Relaxed surfaces of Co2CuGe2 (P-6m2)

Miller indices refer to the conventional cell with roughly a = 3.8 Å, c = 5.0 Å. A slab's termination, or an adsorbate's site, needn't be the most stable one. Unless it was free, the lattice is the bulk crystal's, which may come from another functional.

A (10-11) slab (32 Co, 16 Cu and 32 Ge atoms), relaxed in r2SCAN with the first 40 atoms held:
80
Lattice="8.3985 0 0 -2.6168 11.2301 0 0 0 24.1667" pbc="T T F"
Co 4.881 2.056 9.882
Co 2.116 4.869 9.877
Co -0.627 7.671 9.882
Co 5.007 10.484 9.877
Cu 7.48 1.863 10.074
Cu 4.725 4.671 10.073
Cu 1.972 7.478 10.074
Cu -0.783 10.286 10.073
Ge 0.921 0.915 11.012
Ge 6.567 3.722 11.013
Ge 3.812 6.53 11.012
Ge 1.06 9.337 11.013
Co 3.52 0.722 11.204
Co 0.756 3.535 11.198
Co 6.411 6.337 11.204
Co 3.647 9.15 11.198
Ge 6.039 0.443 11.48
Ge 3.289 3.248 11.482
Ge 0.531 6.058 11.48
Ge 6.18 8.863 11.482
Co 7.624 2.033 12.685
Co 4.881 4.836 12.69
Co 2.116 7.648 12.685
Co -0.627 10.451 12.69
Cu 1.834 1.835 12.881
Cu -0.919 4.642 12.881
Cu 4.725 7.45 12.881
Cu 1.972 10.257 12.881
Ge 3.676 0.887 13.82
Ge 0.921 3.695 13.819
Ge 6.567 6.502 13.82
Ge 3.812 9.31 13.819
Co 6.264 0.7 14.005
Co 3.52 3.501 14.011
Co 0.756 6.315 14.005
Co -1.987 9.116 14.011
Ge 0.398 0.413 14.289
Ge 6.039 3.222 14.287
Ge 3.289 6.028 14.289
Ge 0.531 8.837 14.287
Cu 4.874 2.071 7.438
Cu 2.088 4.869 7.442
Cu -0.634 7.686 7.438
Cu 4.979 10.484 7.442
Ge 7.121 1.529 7.626
Ge 4.365 4.339 7.603
Ge 1.614 7.144 7.626
Ge -1.143 9.954 7.603
Ge 3.248 0.551 8.46
Ge 0.574 3.281 8.486
Co 6.574 3.754 8.541
Ge 6.139 6.166 8.46
Ge 3.465 8.896 8.486
Co 1.067 9.369 8.541
Co 0.861 0.867 8.587
Co 3.752 6.482 8.587
Co 2.849 2.823 8.936
Co -0.017 5.569 8.912
Co 5.74 8.438 8.936
Co 2.874 11.184 8.912
Co 1.981 2.009 15.41
Co 4.872 7.624 15.41
Co -0.676 4.905 15.511
Co 2.215 10.52 15.511
Cu 4.443 1.84 15.919
Cu 1.862 4.487 15.888
Cu -1.065 7.455 15.919
Cu 4.753 10.102 15.888
Ge 2.846 0.098 16.529
Ge 6.574 1.017 16.452
Ge 5.737 5.713 16.529
Ge 1.067 6.632 16.452
Ge 0.125 2.931 16.626
Co 6.219 3.402 16.628
Ge 3.016 8.546 16.626
Co 0.711 9.017 16.628
Co 0.537 0.605 16.673
Co 3.428 6.22 16.673
Ge 3.864 3.863 16.947
Ge -1.643 9.478 16.947

A (11-22) slab (32 Co, 16 Cu and 32 Ge atoms, net moment 2.7 μB), relaxed in r2SCAN with the first 24 atoms held:
80
Lattice="9.2813 0 0 0.6864 9.2559 0 0 0 26.4689" pbc="T T F"
Co 5.217 4.36 11.693
Co 0.92 8.988 11.693
Co 0.663 4.286 11.784
Co 5.647 8.914 11.784
Cu 2.594 0.535 12.509
Ge 7.239 0.539 12.509
Ge 4.261 2.083 12.509
Ge 2.942 5.167 12.509
Cu 7.578 5.163 12.509
Ge 9.245 6.711 12.509
Co 1.894 2.96 13.234
Co 6.878 7.588 13.234
Co 6.603 2.868 13.325
Co 2.305 7.496 13.325
Ge 0.927 0.673 14.05
Cu 4.246 3.755 14.05
Ge 8.894 3.762 14.05
Ge 5.911 5.301 14.05
Ge 4.597 8.39 14.05
Cu 9.23 8.383 14.05
Co 7.833 1.543 14.775
Co 3.535 6.171 14.775
Co 3.279 1.469 14.866
Co 8.263 6.097 14.866
Ge 1.876 2.153 6.487
Co 0.708 3.998 7.191
Ge 7.938 5.033 7.815
Cu 9.163 1.654 7.928
Cu 3.458 4.8 7.878
Ge 2.918 0.488 8.009
Ge 5.003 6.625 8.032
Ge 6.926 0.43 8.424
Co 7.008 2.833 8.579
Co 2.799 7.389 8.604
Co 7.283 7.212 8.651
Co 2.202 2.771 8.776
Ge 1.433 5.329 8.961
Cu 5.492 8.804 9.151
Co 6.124 4.937 9.365
Ge 9.421 8.016 9.371
Co 1.179 0.277 9.521
Cu 9.232 3.512 9.521
Ge 4.372 3.337 9.592
Co 8.528 5.887 10.237
Co 3.458 1.272 10.315
Co 3.994 5.823 10.294
Co 8.319 1.239 10.369
Cu 5.87 1.515 10.48
Ge 3.534 8.18 10.756
Ge 7.366 3.44 10.945
Cu 1.701 6.61 10.923
Ge 6.262 6.797 10.924
Ge 1.327 2.126 11.024
Ge 5.63 2.341 15.567
Cu 0.916 2.423 15.594
Ge 1.363 6.899 15.571
Ge 7.384 8.291 15.578
Ge 2.626 4.132 15.724
Cu 5.326 7.008 16.109
Co 5.023 4.58 16.233
Co 9.586 4.774 16.237
Co 0.137 0.072 16.299
Co 4.649 0.255 16.256
Ge 7.261 4.926 16.762
Cu 7.082 0.958 17.007
Ge 2.396 0.897 17.116
Cu 3.383 5.899 17.593
Ge 9.122 1.927 17.734
Co 1.804 3.326 17.755
Co 1.791 7.739 17.782
Co 6.655 8.141 17.846
Co 6.25 3.046 17.928
Cu 4.205 8.229 18.078
Ge 8.877 8.332 18.109
Ge 4.014 3.431 18.153
Cu 8.601 3.904 18.641
Ge 1.148 5.487 18.553
Ge 5.651 6.147 18.565
Co 8.134 6.217 18.554
Ge 5.307 0.904 18.694

A (10-10) slab (32 Co, 16 Cu and 32 Ge atoms), relaxed in r2SCAN with the first 36 atoms held:
80
Lattice="7.9011 0 0 0 9.8548 0 0 0 27.7424" pbc="T T F"
Cu 1.975 0 11.599
Cu 5.926 0 11.599
Ge 1.975 2.464 11.604
Ge 5.926 2.464 11.604
Cu 1.975 4.927 11.599
Cu 5.926 4.927 11.599
Ge 1.975 7.391 11.604
Ge 5.926 7.391 11.604
Co 0 1.305 12.722
Co 3.951 1.305 12.722
Co 0 3.622 12.722
Co 3.951 3.622 12.722
Co 0 6.232 12.722
Co 3.951 6.232 12.722
Co 0 8.55 12.722
Co 3.951 8.55 12.722
Ge 1.975 0 13.871
Ge 5.926 0 13.871
Ge 1.975 4.927 13.871
Ge 5.926 4.927 13.871
Cu 0 0 14.998
Cu 3.951 0 14.998
Ge 0 2.464 15.01
Ge 3.951 2.464 15.01
Cu 0 4.927 14.998
Cu 3.951 4.927 14.998
Ge 0 7.391 15.01
Ge 3.951 7.391 15.01
Co 1.975 1.304 16.136
Co 5.926 1.304 16.136
Co 1.975 3.623 16.136
Co 5.926 3.623 16.136
Co 1.975 6.232 16.136
Co 5.926 6.232 16.136
Co 1.975 8.551 16.136
Co 5.926 8.551 16.136
Ge 1.975 0 7.267
Ge 5.926 4.927 7.267
Cu 4.27 0 7.9
Cu 7.582 0 7.9
Cu 0.319 4.927 7.9
Cu 3.631 4.927 7.9
Ge 0 2.464 8.514
Ge 3.951 2.464 8.514
Ge 0 7.391 8.514
Ge 3.951 7.391 8.514
Co 1.975 1.268 9.404
Co 5.926 1.328 9.365
Co 1.975 3.599 9.365
Co 5.926 3.66 9.404
Co 5.926 6.195 9.404
Co 1.975 6.255 9.365
Co 5.926 8.527 9.365
Co 1.975 8.587 9.404
Ge 3.962 0 10.314
Ge 7.889 0 10.314
Ge 0.012 4.927 10.314
Ge 3.939 4.927 10.314
Ge 0.332 0 17.403
Ge 3.618 0 17.403
Ge 4.283 4.927 17.403
Ge 7.569 4.927 17.403
Cu 5.926 0 18.108
Cu 1.975 4.927 18.108
Ge 1.975 2.304 18.415
Ge 5.926 2.623 18.415
Ge 5.926 7.232 18.415
Ge 1.975 7.55 18.415
Co 4.136 1.274 19.433
Co 7.715 1.274 19.433
Co 0.186 3.654 19.433
Co 3.765 3.654 19.433
Co 0.186 6.201 19.433
Co 3.765 6.201 19.433
Co 4.136 8.581 19.433
Co 7.715 8.581 19.433
Cu 1.975 0 19.497
Cu 5.926 4.927 19.497
Ge 5.926 0 20.542
Ge 1.975 4.927 20.542
